Relaxed structures from a DFT study of these cases:
- an O vacancy near the interface of amorphous HfO2 on amorphous InGa3Zn2O8
- an O vacancy with added H near the interface of amorphous HfO2 on amorphous InGa3Zn2O8

They can include metastable forms and reference structures, such as a clean host or a free molecule. Learned potentials proposed many of the starting structures, and made any amorphous part.

A periodic cell (Ga30HHf40In10O159Zn20, charge +3), relaxed in r2SCAN:
260
Lattice="11 0 0 0 11 0 0 0 25.96" pbc="T T T"
Ga 0.887 4.796 0.259
O 0.652 1.29 0.362
Ga 1.855 9.301 0.564
O 4.565 5.688 0.729
O 4.317 10.964 0.665
O 0.658 7.929 0.773
O 3.516 8.427 0.916
Zn 4.794 1.861 1.021
O 10.288 5.777 0.983
In 9.732 2.425 1.087
O 7.692 9.945 1.34
Zn 7.287 0.838 1.732
O 1.869 5.479 1.724
O 7.217 5.852 1.716
Zn 7.124 7.949 1.806
In 9.793 9.834 1.84
O 1.038 10.322 1.919
Ga 1.413 1.279 2.113
Zn 5.763 4.557 2.137
Ga 4.531 9.756 2.108
O 3.171 2.006 2.181
O 6.246 2.6 2.158
Ga 0.532 6.754 2.297
O 9.11 7.787 2.3
O 0.606 3.031 2.35
O 9.338 0.861 2.473
Ga 8.923 5.57 2.542
In 3.485 6.765 2.475
O 8.903 3.693 2.564
Zn 2.682 3.817 2.725
O 5.263 8.063 2.862
O 5.777 0.045 3.004
O 1.715 7.854 3.178
O 4.271 4.916 3.395
O 3.349 10.146 3.471
O 10.604 5.78 3.584
Zn 4.058 0.985 3.71
Zn 7.583 2.823 3.656
Ga 1.504 9.665 3.726
Ga 0.2 4.052 3.872
O 1.172 0.756 4.036
O 10.315 9.655 3.999
O 8.174 6.075 4.271
In 10.086 0.805 4.503
In 9.089 7.955 4.471
Ga 6.76 10.653 4.488
O 1.926 4.252 4.574
Ga 5.474 7.898 4.713
O 7.128 8.891 4.696
O 8.017 1.004 4.932
O 3.474 6.924 4.888
O 10.256 2.962 5.017
O 6.611 3.57 5.098
Ga 3.474 5.078 5.168
O 3.693 1.95 5.269
Ga 7.207 5.211 5.524
O 1.638 9.391 5.603
O 5.883 6.447 5.724
O 5.892 0.246 6.003
In 1.899 1.239 5.99
Zn 5.061 2.913 6.136
Ga 2.776 8.086 6.107
O 4.589 8.731 6.351
O 9.744 7.929 6.45
O 10.806 0.345 6.56
Zn 0.014 9.351 6.673
Ga 7.447 1.154 6.765
Ga 10.448 3.419 6.779
O 4.073 4.536 6.847
Ga 4.744 10.418 7.136
O 1.055 2.66 7.284
O 7.911 5.237 7.259
O 10.516 5.171 7.268
O 3.042 0.074 7.428
Zn 5.666 7.273 7.407
O 9.073 2.35 7.546
O 6.278 2.354 7.577
Ga 9.099 6.647 7.588
O 2.036 7.522 7.705
O 8.293 10.803 7.801
Zn 0.948 5.954 8.127
Ga 9.912 0.678 8.197
O 7.389 7.685 8.261
In 7.666 3.643 8.624
Ga 4.229 4.723 8.743
O 0.382 9.865 8.693
O 5.742 10.443 8.679
O 4.54 6.702 8.882
Ga 7.432 9.468 8.86
Ga 2.19 10.39 8.907
Zn 1.838 2.658 8.951
Zn 5.415 1.619 9.203
O 3.77 2.962 9.232
O 10.18 6.942 9.18
Ga 2.84 7.463 9.445
O 2.351 5.549 9.524
O 6.013 4.667 9.63
O 3.431 9.238 9.645
O 1.92 0.826 9.999
O 9.912 1.089 10.039
Ga 10.694 8.675 9.982
O 7.157 2.087 10.066
O 8.924 9.36 10.13
In 6.293 6.701 10.199
O 8.876 4.21 10.344
O 6.399 8.868 10.52
O 1.091 3.276 10.628
Ga 9.508 5.917 10.606
O 1.318 7.855 10.638
Ga 4.87 9.992 10.662
O 4.787 0.819 10.827
Ga 8.299 1.029 11.025
Zn 0.475 0.293 11.103
Ga 1.76 4.954 11.22
O 8.126 6.875 11.246
In 3.232 2.067 11.285
Zn 7.141 3.545 11.474
In 10.298 3.026 11.679
O 10.908 5.438 11.7
Ga 7.93 8.832 11.674
O 3.311 4.091 11.836
O 4.981 6.755 11.864
O 10.948 9.516 11.89
O 7.704 10.753 12.201
O 8.409 2.318 12.443
O 4.609 9.602 12.45
Ga 4.608 5.133 12.513
Ga 1.067 8.095 12.551
O 10.794 1.122 12.689
O 2.052 6.378 12.836
O 6.095 4.131 12.907
O 2.553 1.037 12.959
Zn 5.599 8.134 13.166
O 0.702 3.597 13.342
O 7.514 8.307 13.387
Zn 10.085 10.379 13.394
Zn 3.385 10.395 13.578
O 10.611 7.501 13.749
Hf 0.291 5.52 13.795
O 2.122 8.716 14.049
Hf 7.135 0.672 14.059
Hf 1.133 1.794 14.175
O 5.409 1.871 14.432
O 4.191 5.254 14.392
Zn 8.608 7.12 14.383
O 9.453 5.257 14.588
Hf 3.147 6.994 14.706
O 8.728 10.57 14.726
Hf 5.547 3.861 14.93
O 4.896 7.95 14.975
O 0.423 10.948 15.152
O 6.017 10.585 15.341
O 7.968 1.997 15.375
O 10.5 2.348 15.356
O 1.523 5.811 15.354
H 10.718 7.765 15.492
O 3.252 10.647 15.541
O 2.481 2.318 15.595
O 7.072 4.769 15.746
Hf 9.015 3.75 15.827
Hf 9.629 0.734 16.104
Hf 1.661 9.628 16.146
Hf 4.581 1.08 16.175
O 7.893 7.6 16.238
O 10.86 7.887 16.477
Hf 6.123 8.814 16.467
O 2.669 7.702 16.631
O 4.826 3.215 16.68
O 0.21 4.158 16.986
Hf 1.021 6.175 17.297
Hf 1.975 3.033 17.358
O 5.44 7.125 17.54
O 10.15 10.31 17.5
O 5.952 1.069 17.642
O 8.73 4.481 17.595
Hf 7.037 5.767 17.636
O 9.355 1.846 17.836
Hf 9.112 8.459 17.785
O 7.51 9.661 17.838
O 2.098 10.097 17.941
O 3.425 1.692 18.028
O 4.944 9.603 17.98
O 2.418 4.91 18.107
O 0.83 1.857 18.497
Hf 3.737 7.989 18.505
Hf 5.307 2.742 18.77
O 6.13 4.569 18.838
O 8.264 6.877 18.779
Hf 10.189 3.615 18.854
O 10.842 5.727 18.918
O 1.706 7.446 18.989
Hf 10.132 0.453 19.209
Hf 6.474 10.899 19.293
Hf 2.762 0.363 19.457
O 10.225 8.374 19.494
O 6.97 2.008 19.793
O 3.884 6.436 19.844
O 4.704 0.862 20.059
Hf 1.826 5.606 20.098
O 3.286 9.377 20.121
O 8.453 10.727 20.092
O 8.897 4.456 20.16
O 0.797 10.799 20.203
O 0.824 3.853 20.287
O 9.876 2.077 20.471
O 4.366 3.445 20.462
Hf 9.506 6.412 20.466
Hf 0.952 8.765 20.587
O 6.209 9.698 20.982
O 2.42 1.637 21.103
Hf 7.718 3.169 21.273
O 0.456 6.752 21.302
O 8.159 7.651 21.337
Hf 4.718 5.284 21.381
Hf 0.583 2.242 21.565
O 6.694 4.873 21.804
Hf 8.186 9.585 21.84
O 2.653 5.503 21.897
Hf 4.413 8.997 21.927
O 10.37 9.427 21.942
Hf 4.277 1.978 22.042
O 5.357 7.147 22.096
O 2.318 8.39 22.175
O 9.171 5.603 22.409
O 6.284 2.107 22.493
O 4.234 10.924 22.525
Hf 7.307 6.625 22.943
O 8.733 2.782 22.974
O 4.302 3.935 22.97
O 0.498 3.451 23.122
O 0.499 0.893 23.219
Hf 1.653 6.744 23.196
O 7.322 8.636 23.515
O 8.757 10.712 23.503
Hf 10.738 10.116 23.792
Hf 9.665 4.37 23.929
O 3.203 1.683 24.024
O 0.312 8.152 23.989
O 4.337 8.892 24.038
Hf 7.134 2.149 24.421
O 3.157 6.343 24.449
O 5.863 5.901 24.455
O 0.342 5.75 24.563
Hf 3.947 10.832 24.581
O 6.101 0.254 24.657
Hf 1.3 2.168 24.674
O 8.569 6.401 24.687
Hf 4.18 4.44 24.887
O 1.941 10.225 24.946
O 8.066 3.844 25.13
Hf 7.545 9.94 25.176
O 5.451 2.941 25.418
Hf 4.715 7.418 25.378
O 10.707 3.456 25.531
O 2.358 3.788 25.514
Hf 10.202 7.319 25.459
O 9.654 9.38 25.558
Zn 7.236 5.423 25.832
O 8.23 1.195 25.876
O 6.385 8.325 25.951

A periodic cell (Ga30HHf40In10O159Zn20, charge +3), relaxed in r2SCAN:
260
Lattice="11 0 0 0 11 0 0 0 25.96" pbc="T T T"
Ga 0.899 4.793 0.255
O 0.657 1.284 0.352
Ga 1.864 9.293 0.557
O 4.573 5.683 0.734
O 4.324 10.958 0.664
O 0.668 7.922 0.78
O 3.522 8.419 0.918
Zn 4.801 1.857 1.012
O 10.301 5.77 0.985
In 9.74 2.419 1.083
O 7.701 9.934 1.345
Zn 7.295 0.829 1.732
O 1.878 5.47 1.726
O 7.225 5.843 1.721
Zn 7.131 7.939 1.804
In 9.802 9.826 1.838
O 1.046 10.315 1.911
Ga 1.421 1.271 2.1
Zn 5.762 4.55 2.123
Ga 4.538 9.745 2.103
O 3.178 2 2.172
O 6.249 2.594 2.161
O 0.614 3.022 2.348
Ga 0.543 6.745 2.3
O 9.117 7.774 2.302
O 9.346 0.854 2.472
Ga 8.933 5.566 2.543
In 3.495 6.753 2.474
O 8.919 3.687 2.567
Zn 2.685 3.808 2.723
O 5.27 8.052 2.866
O 5.788 0.033 3
O 1.724 7.844 3.188
O 4.279 4.9 3.399
O 3.357 10.138 3.468
Zn 7.59 2.823 3.649
O 10.613 5.772 3.587
Zn 4.073 0.979 3.69
Ga 1.511 9.66 3.715
Ga 0.201 4.04 3.87
O 1.177 0.746 4.023
O 10.326 9.645 3.998
O 8.182 6.067 4.279
In 10.091 0.798 4.497
In 9.101 7.946 4.468
Ga 6.768 10.642 4.485
O 1.929 4.241 4.577
Ga 5.492 7.884 4.713
O 7.14 8.88 4.701
O 8.026 0.989 4.937
O 3.479 6.904 4.895
O 10.268 2.947 5.02
O 6.638 3.558 5.109
Ga 3.481 5.057 5.167
O 3.706 1.937 5.253
Ga 7.219 5.204 5.534
O 1.65 9.403 5.6
O 5.887 6.433 5.729
O 5.897 0.235 6
In 1.912 1.215 5.966
Zn 5.082 2.885 6.118
Ga 2.786 8.09 6.088
O 4.598 8.722 6.349
O 9.752 7.924 6.45
O 10.802 0.339 6.557
Zn 0.018 9.352 6.664
Ga 7.453 1.139 6.765
Ga 10.478 3.393 6.784
O 4.085 4.498 6.844
Ga 4.75 10.407 7.133
O 1.097 2.644 7.264
O 7.897 5.248 7.284
O 10.498 5.151 7.256
O 3.052 0.078 7.433
Zn 5.657 7.26 7.412
O 6.287 2.342 7.576
O 9.092 2.343 7.559
Ga 9.082 6.664 7.596
O 2.042 7.54 7.692
O 8.293 10.793 7.815
Zn 0.951 5.976 8.012
Ga 9.916 0.66 8.203
O 7.368 7.69 8.273
In 7.68 3.631 8.624
Ga 4.237 4.688 8.726
O 0.39 9.883 8.693
O 5.745 10.459 8.679
Zn 1.898 2.524 8.924
O 4.533 6.67 8.885
Ga 7.418 9.466 8.878
Ga 2.204 10.359 8.904
Zn 5.434 1.546 9.197
O 10.184 6.954 9.164
O 3.798 2.928 9.291
O 2.342 5.5 9.414
Ga 2.834 7.439 9.441
O 6.015 4.638 9.636
O 3.468 9.213 9.604
O 2.032 0.786 10.037
O 7.163 2.068 10.041
Ga 10.719 8.695 9.998
O 9.896 1.064 10.05
O 8.922 9.319 10.133
In 6.261 6.678 10.217
O 8.848 4.202 10.404
O 0.931 3.169 10.486
Ga 9.508 5.92 10.572
O 1.353 7.869 10.634
O 6.37 8.871 10.559
Ga 4.817 9.958 10.73
O 4.887 0.79 10.907
Ga 8.269 0.99 11.001
Ga 1.651 4.779 10.979
Zn 0.532 0.392 11.112
O 8.107 6.84 11.223
In 3.333 2.048 11.342
Zn 7.002 3.508 11.454
O 10.996 5.486 11.577
In 10.196 3.003 11.683
Ga 7.936 8.765 11.673
O 3.147 4.113 11.847
O 0.017 9.612 11.836
O 4.943 6.758 11.863
O 7.829 10.694 12.219
O 8.249 2.255 12.479
Ga 4.439 5.182 12.542
O 4.402 9.536 12.479
Ga 1.105 8.203 12.565
O 10.754 1.178 12.687
O 5.894 4.081 12.848
O 2.547 1.116 13.011
O 2.091 6.566 13.002
Zn 5.584 8.164 13.152
Zn 9.914 10.444 13.214
O 0.551 3.652 13.275
O 10.525 7.509 13.439
O 7.493 8.28 13.386
Hf 0.282 5.635 13.642
Zn 3.333 10.44 13.718
Hf 7.171 0.77 14.036
Hf 1.092 1.873 14.197
O 1.995 8.818 14.219
O 5.397 1.864 14.415
O 4.163 5.316 14.437
Zn 8.726 7.253 14.438
O 9.534 5.36 14.634
O 8.741 10.619 14.717
Hf 3.177 7.119 14.768
Hf 5.509 3.871 14.921
O 4.901 8.047 14.976
O 0.446 0.101 15.2
O 10.426 2.411 15.332
H 1.941 4.638 15.327
O 6.049 10.602 15.33
O 7.941 2.049 15.383
O 1.588 5.57 15.352
O 2.274 2.852 15.521
O 3.136 10.788 15.637
O 7.049 4.8 15.7
Hf 9.003 3.826 15.794
Hf 9.636 0.768 16.106
Hf 4.671 1.008 16.189
O 7.912 7.606 16.246
Hf 1.407 9.611 16.238
Hf 6.2 8.851 16.485
O 10.914 7.856 16.621
O 4.843 3.171 16.661
O 2.616 7.632 16.652
O 0.178 4.146 17.065
Hf 0.925 6.227 17.326
Hf 1.976 3.064 17.448
O 10.346 10.298 17.438
O 5.449 7.169 17.517
O 8.689 4.455 17.595
Hf 7.031 5.796 17.621
O 6.026 1.081 17.66
Hf 9.218 8.429 17.761
O 7.63 9.728 17.786
O 9.359 1.791 17.873
O 3.432 1.65 17.954
O 5.022 9.64 17.997
O 2.197 9.942 17.979
O 2.408 4.926 18.13
O 0.861 1.762 18.504
Hf 3.714 8.046 18.49
Hf 5.328 2.743 18.757
O 6.107 4.592 18.812
O 8.291 6.877 18.759
Hf 10.151 3.592 18.863
O 10.829 5.735 18.956
O 1.695 7.443 19.031
Hf 10.167 0.41 19.21
Hf 6.516 10.899 19.29
Hf 2.776 0.346 19.423
O 10.214 8.409 19.535
O 6.982 2.03 19.807
O 3.894 6.474 19.828
O 4.716 0.872 20.032
Hf 1.831 5.603 20.09
O 3.331 9.379 20.143
O 8.471 10.731 20.112
O 0.839 3.826 20.243
O 8.892 4.452 20.172
O 0.832 10.772 20.212
O 4.363 3.448 20.438
O 9.907 2.045 20.467
Hf 9.501 6.415 20.481
Hf 0.967 8.754 20.608
O 6.23 9.704 20.988
O 2.439 1.623 21.085
Hf 7.713 3.174 21.295
Hf 4.721 5.298 21.344
O 0.45 6.739 21.325
O 8.151 7.649 21.344
Hf 0.606 2.232 21.55
O 6.689 4.875 21.799
Hf 8.202 9.585 21.847
O 2.669 5.505 21.885
Hf 4.439 8.999 21.926
Hf 4.284 1.977 22.024
O 10.38 9.425 21.962
O 5.364 7.142 22.103
O 2.332 8.385 22.185
O 9.16 5.594 22.417
O 6.288 2.107 22.503
O 4.258 10.928 22.525
O 8.741 2.773 22.985
O 4.31 3.935 22.951
Hf 7.305 6.622 22.951
O 0.505 3.448 23.108
O 0.512 0.889 23.213
Hf 1.661 6.74 23.192
O 7.327 8.633 23.522
O 8.766 10.71 23.517
Hf 10.752 10.117 23.804
Hf 9.674 4.363 23.93
O 3.21 1.685 24.016
O 0.331 8.151 24.002
O 4.346 8.893 24.044
Hf 7.144 2.142 24.426
O 3.166 6.333 24.448
O 5.87 5.892 24.461
O 0.349 5.744 24.561
Hf 3.958 10.834 24.575
O 6.112 0.25 24.666
Hf 1.308 2.167 24.664
O 8.576 6.403 24.695
Hf 4.189 4.434 24.865
O 1.951 10.224 24.944
O 8.079 3.839 25.137
Hf 7.553 9.931 25.179
O 5.46 2.939 25.416
Hf 4.719 7.412 25.377
O 10.719 3.452 25.529
O 2.368 3.786 25.507
Hf 10.213 7.312 25.461
O 9.663 9.373 25.567
Zn 7.246 5.418 25.835
O 8.239 1.191 25.886
O 6.388 8.317 25.956

A periodic cell (Ga30HHf40In10O159Zn20, charge +3), relaxed in r2SCAN:
260
Lattice="11 0 0 0 11 0 0 0 25.96" pbc="T T T"
Ga 0.884 4.81 0.242
O 0.644 1.298 0.362
Ga 1.851 9.308 0.557
O 4.562 5.697 0.725
O 4.319 10.964 0.664
O 0.638 7.951 0.786
O 3.506 8.429 0.915
Zn 4.793 1.865 1.005
O 10.288 5.787 0.979
In 9.739 2.418 1.086
O 7.694 9.947 1.336
Zn 7.287 0.837 1.727
O 1.866 5.48 1.715
O 7.217 5.847 1.713
Zn 7.12 7.947 1.797
In 9.794 9.826 1.838
O 1.041 10.326 1.919
Ga 1.417 1.275 2.109
Zn 5.76 4.552 2.113
Ga 4.532 9.75 2.103
O 3.173 2.003 2.173
O 6.244 2.594 2.154
Ga 0.536 6.754 2.294
O 9.098 7.784 2.303
O 0.612 3.024 2.361
O 9.343 0.854 2.474
Ga 8.926 5.566 2.532
In 3.491 6.754 2.466
O 8.911 3.688 2.56
Zn 2.673 3.814 2.714
O 5.266 8.055 2.858
O 5.784 0.035 3.004
O 1.723 7.844 3.184
O 4.277 4.894 3.384
O 3.354 10.142 3.47
Zn 7.584 2.822 3.642
O 10.608 5.778 3.581
Zn 4.071 0.984 3.691
Ga 1.512 9.658 3.719
Ga 0.202 4.05 3.876
O 1.179 0.745 4.037
O 10.325 9.64 4.004
O 8.181 6.055 4.271
In 10.094 0.796 4.499
In 9.093 7.937 4.468
Ga 6.766 10.632 4.484
O 1.931 4.253 4.577
Ga 5.487 7.866 4.706
O 7.134 8.869 4.699
O 8.03 0.971 4.942
O 3.502 6.902 4.874
O 10.265 2.952 5.021
O 6.638 3.542 5.109
Ga 3.497 5.05 5.16
O 3.709 1.94 5.257
Ga 7.228 5.187 5.53
O 1.652 9.377 5.601
O 5.902 6.421 5.725
O 5.903 0.216 6.009
In 1.921 1.213 5.978
Zn 5.088 2.874 6.134
Ga 2.794 8.067 6.081
O 9.756 7.9 6.448
O 4.605 8.7 6.355
O 10.819 0.327 6.56
Zn 0.013 9.335 6.646
Ga 7.462 1.11 6.769
Ga 10.475 3.383 6.785
O 4.097 4.499 6.84
Ga 4.761 10.382 7.143
O 1.091 2.639 7.28
O 10.523 5.133 7.289
O 7.923 5.216 7.273
O 3.061 0.052 7.42
Zn 5.693 7.25 7.406
O 6.303 2.317 7.582
O 9.103 2.318 7.557
Ga 9.118 6.622 7.593
O 2.069 7.479 7.678
O 8.313 10.766 7.815
Zn 0.983 5.922 8.081
Ga 9.932 0.643 8.203
O 7.408 7.658 8.284
In 7.697 3.6 8.623
Ga 4.269 4.672 8.73
O 0.385 9.841 8.685
O 5.765 10.416 8.687
Zn 1.89 2.58 8.939
O 4.579 6.646 8.877
Ga 7.445 9.44 8.883
Ga 2.202 10.339 8.882
Zn 5.446 1.557 9.211
O 3.813 2.913 9.245
O 10.208 6.929 9.181
Ga 2.887 7.414 9.404
O 2.378 5.495 9.488
O 6.051 4.618 9.635
O 3.471 9.195 9.584
O 1.98 0.768 9.993
Ga 10.705 8.666 9.989
O 9.92 1.052 10.053
O 7.188 2.035 10.063
In 6.335 6.65 10.204
O 8.926 9.342 10.173
O 8.902 4.159 10.367
O 6.394 8.823 10.544
O 1.115 3.178 10.62
Ga 9.562 5.865 10.587
O 1.374 7.836 10.586
Ga 4.854 9.941 10.68
O 4.841 0.769 10.865
Ga 8.3 0.941 11.027
Zn 0.516 0.298 11.095
Ga 1.778 4.857 11.151
O 8.191 6.84 11.24
In 3.274 2.013 11.302
Zn 7.122 3.481 11.463
In 10.295 2.983 11.677
O 10.974 5.358 11.664
Ga 7.905 8.788 11.712
O 3.319 4.053 11.843
O 5.007 6.727 11.843
O 0.029 9.526 11.87
O 7.66 10.684 12.216
O 4.461 9.484 12.426
O 8.363 2.22 12.465
Ga 4.595 5.127 12.52
Ga 1.252 8.117 12.458
O 10.823 1.138 12.677
O 6.133 4.172 12.888
O 2.114 6.384 12.863
O 2.589 0.99 12.973
H 9.818 7.556 13.005
Zn 5.589 8.123 13.16
O 0.713 3.561 13.364
O 10.675 7.463 13.437
O 7.538 8.132 13.419
Zn 10.16 10.394 13.412
Zn 3.409 10.341 13.694
Hf 0.384 5.469 13.785
Hf 7.157 0.765 14.033
O 2.084 8.691 14.094
Hf 1.184 1.741 14.19
O 5.414 1.933 14.407
O 4.231 5.269 14.4
O 9.515 5.274 14.544
Zn 8.07 6.69 14.596
O 8.723 10.636 14.686
Hf 3.168 7.011 14.754
Hf 5.628 3.916 14.929
O 4.915 7.983 14.985
O 0.402 10.923 15.095
O 5.994 10.637 15.296
O 7.995 2.113 15.352
O 10.574 2.318 15.415
O 1.543 5.801 15.373
O 2.533 2.381 15.566
O 7.132 5.017 15.637
O 3.173 10.662 15.608
Hf 9.131 3.786 15.858
Hf 9.615 0.742 16.113
Hf 4.526 1.131 16.128
Hf 1.482 9.559 16.234
O 7.819 7.623 16.314
Hf 6.133 8.898 16.499
O 4.939 3.292 16.674
O 2.657 7.716 16.654
O 10.9 7.934 16.655
O 0.075 4.212 16.945
Hf 1.887 3.079 17.318
Hf 0.932 6.296 17.282
O 5.409 7.175 17.543
O 10.273 10.348 17.47
O 5.879 1.089 17.618
O 8.61 4.435 17.609
Hf 7.002 5.826 17.687
O 9.321 1.841 17.838
Hf 9.187 8.47 17.758
O 7.595 9.786 17.752
O 3.381 1.788 18.003
O 2.114 10.084 17.966
O 2.331 4.892 18.11
O 5.006 9.626 18.066
O 0.787 1.914 18.494
Hf 3.716 8.034 18.516
Hf 5.282 2.785 18.756
O 8.271 6.91 18.778
Hf 10.135 3.644 18.88
O 6.069 4.65 18.917
O 10.805 5.743 18.924
O 1.683 7.472 19.011
Hf 10.101 0.466 19.212
Hf 6.456 10.925 19.26
Hf 2.746 0.414 19.436
O 10.197 8.429 19.525
O 6.945 2.046 19.763
O 3.862 6.464 19.814
O 4.678 0.895 20.037
Hf 1.8 5.616 20.073
O 3.264 9.419 20.136
O 8.429 10.753 20.095
O 8.86 4.491 20.177
O 0.779 10.842 20.198
O 0.761 3.884 20.321
O 9.843 2.096 20.463
O 4.327 3.455 20.454
Hf 9.498 6.448 20.483
Hf 0.95 8.8 20.591
O 6.195 9.731 20.97
O 2.397 1.661 21.101
Hf 7.687 3.182 21.27
Hf 4.716 5.302 21.328
O 0.443 6.78 21.302
O 8.133 7.672 21.338
Hf 0.556 2.252 21.561
O 6.679 4.886 21.818
Hf 8.163 9.607 21.834
O 2.653 5.529 21.868
Hf 4.407 9.023 21.92
O 10.358 9.453 21.947
Hf 4.257 2.001 22.033
O 5.342 7.164 22.076
O 2.31 8.414 22.18
O 9.161 5.633 22.42
O 6.27 2.118 22.485
O 4.229 10.948 22.524
O 4.294 3.957 22.95
Hf 7.285 6.641 22.943
O 8.725 2.793 22.961
O 0.487 3.457 23.126
O 0.485 0.905 23.222
Hf 1.649 6.759 23.177
O 7.291 8.657 23.509
O 8.738 10.728 23.504
Hf 10.722 10.13 23.793
Hf 9.66 4.378 23.919
O 3.195 1.702 24.022
O 0.314 8.168 23.991
O 4.329 8.909 24.034
Hf 7.131 2.159 24.414
O 3.145 6.352 24.442
O 5.849 5.917 24.452
O 0.335 5.762 24.552
Hf 3.942 10.849 24.576
O 6.095 0.27 24.66
Hf 1.291 2.178 24.671
O 8.551 6.437 24.694
Hf 4.173 4.452 24.864
O 1.939 10.243 24.948
O 8.054 3.864 25.11
Hf 7.533 9.946 25.172
O 5.446 2.955 25.411
Hf 4.701 7.43 25.369
O 10.698 3.468 25.531
O 2.352 3.8 25.503
Hf 10.198 7.328 25.45
O 9.642 9.387 25.553
Zn 7.227 5.439 25.823
O 8.226 1.215 25.878
O 6.369 8.335 25.953
